Relaxed point defects in Ac3CsSb2Te2 (R-3m)

Each is one defect in a periodic cell, named by the atoms that it adds and removes. Nearby atoms may have rearranged, and its site needn't be the most stable one. Unless it was free, the lattice is the bulk crystal's, which may come from another functional.

Sb in place of one Te atom (Ac36Cs12Sb25Te23, charge -1), relaxed in r2SCAN+rVV10:
96
Lattice="-14.4568 -8.3466 0 -14.4568 8.3466 0 4.8189 -5.5644 -16.7441" pbc="T T T"
Ac -12.044 -9.749 -16.717
Ac -7.23 -9.747 -16.716
Ac -19.284 -5.564 -16.717
Ac -14.457 -5.566 -16.725
Ac -9.636 -5.56 -16.724
Ac -4.817 -5.564 -16.727
Ac 0.009 -5.561 -16.715
Ac -16.87 -1.393 -16.724
Ac -12.038 -1.385 -16.716
Ac -7.235 -1.385 -16.717
Ac -2.406 -1.393 -16.725
Ac -9.638 2.781 -16.7
Sb -9.638 -11.111 -14.795
Sb -16.867 -6.955 -14.785
Sb -12.046 -6.958 -14.787
Sb -7.226 -6.955 -14.787
Sb -2.408 -6.953 -14.786
Sb -19.274 -2.783 -14.782
Sb -14.454 -2.783 -14.788
Sb -9.638 -2.781 -14.782
Sb -4.819 -2.782 -14.786
Sb 0.001 -2.781 -14.782
Sb -12.062 1.382 -14.796
Sb -7.212 1.382 -14.795
Ac -14.453 -8.351 -12.819
Ac -9.637 -8.353 -12.812
Ac -4.818 -8.35 -12.82
Ac -21.734 -4.202 -12.753
Ac -16.869 -4.17 -12.82
Ac -12.043 -4.171 -12.821
Ac -7.232 -4.17 -12.819
Ac -2.403 -4.17 -12.819
Ac 2.462 -4.203 -12.752
Ac -14.449 0.005 -12.812
Ac -4.824 0.004 -12.81
Ac -9.636 0.061 -12.752
Te -12.056 -9.702 -10.975
Te -19.237 -5.571 -10.976
Te -14.456 -5.564 -10.983
Te -9.637 -5.561 -10.978
Te -4.818 -5.563 -10.984
Te -21.672 -1.352 -10.979
Te -16.866 -1.39 -10.98
Te -12.072 -1.418 -10.979
Te -7.201 -1.42 -10.976
Te -2.404 -1.39 -10.978
Te -14.491 2.775 -10.975
Sb -9.636 2.784 -10.993
Cs -7.232 -6.956 -8.351
Cs -24.094 -2.805 -8.367
Cs -19.291 -2.793 -8.358
Cs -14.458 -2.781 -8.352
Cs -9.64 -2.762 -8.358
Cs -4.815 -2.781 -8.35
Cs 0.02 -2.791 -8.354
Cs -16.865 1.39 -8.353
Cs -12.026 1.404 -8.367
Cs -7.246 1.402 -8.367
Cs -16.863 -6.961 -8.348
Cs -12.047 -6.956 -8.347
Te -14.46 -8.353 -5.719
Te -9.641 -8.355 -5.717
Te -21.683 -4.179 -5.715
Te -16.866 -4.177 -5.722
Te -12.048 -4.178 -5.722
Te -7.235 -4.179 -5.726
Te -2.408 -4.172 -5.721
Te -19.275 -0.005 -5.727
Te -14.454 0.003 -5.722
Te -9.638 -0.003 -5.713
Te -4.82 -0.002 -5.717
Te -12.049 4.173 -5.71
Ac -19.274 -5.567 -3.885
Ac -14.457 -5.567 -3.883
Ac -9.641 -5.57 -3.885
Ac -26.504 -1.394 -3.883
Ac -21.685 -1.395 -3.886
Ac -16.863 -1.391 -3.887
Ac -12.048 -1.392 -3.887
Ac -7.229 -1.394 -3.886
Ac -2.412 -1.393 -3.881
Ac -19.277 2.781 -3.888
Ac -14.456 2.784 -3.884
Ac -9.636 2.781 -3.887
Sb -16.864 -6.96 -1.932
Sb -12.052 -6.959 -1.93
Sb -24.093 -2.786 -1.935
Sb -19.273 -2.782 -1.932
Sb -14.457 -2.78 -1.933
Sb -9.641 -2.784 -1.932
Sb -4.822 -2.785 -1.931
Sb -21.684 1.389 -1.932
Sb -16.87 1.39 -1.933
Sb -12.046 1.391 -1.932
Sb -7.226 1.39 -1.933
Sb -14.456 5.568 -1.932
